Relaxed crystal structures

Na2Mn(SO4)2·2H2O (P21/c), relaxed in r2SCAN+U:
{"group": "P2_1/c", "cell": {"a": 5.768, "b": 12.932, "c": 5.507, "beta": 106.38}, "sites": [["Na", "4e", 0.4209, 0.1189, 0.7433], ["Mn", "2a", 0, 0, 0], ["H", "4e", 0.0925, 0.207, -0.0045], ["H", "4e", 0.3198, 0.1572, 0.1839], ["S", "4e", 0.23, 0.6178, 0.0744], ["O", "4e", 0.0063, 0.1685, 0.4845], ["O", "4e", 0.1907, 0.1436, 0.0266], ["O", "4e", 0.2366, 0.5421, 0.8707], ["O", "4e", 0.2777, 0.5598, 0.3185], ["O", "4e", 0.4274, 0.6931, 0.0914]]}

Mn(SO4)(OH) (C2/c), relaxed in r2SCAN+U:
{"group": "C2/c", "cell": {"a": 7.146, "b": 7.777, "c": 7.047, "beta": 115.69}, "sites": [["Mn", "4b", 0, 0.5, 0], ["S", "4e", 0, 0.1664, 0.25], ["O", "8f", 0.1684, 0.0619, 0.3992], ["O", "8f", 0.0878, 0.28, 0.1356], ["O", "4e", 0, 0.5973, 0.25], ["H", "4e", 0, 0.7217, 0.25]]}

MnO(OH) (Cc), relaxed in r2SCAN+U:
{"group": "Cc", "cell": {"a": 9.151, "b": 3.173, "c": 5.172, "beta": 97.61}, "sites": [["Mn", "4a", 0.25, 0.2475, 0], ["O", "4a", 0.3674, 0.8156, 0.2099], ["O", "4a", 0.1474, 0.6798, 0.7959], ["H", "4a", 0.4797, 0.8354, 0.2455]]}
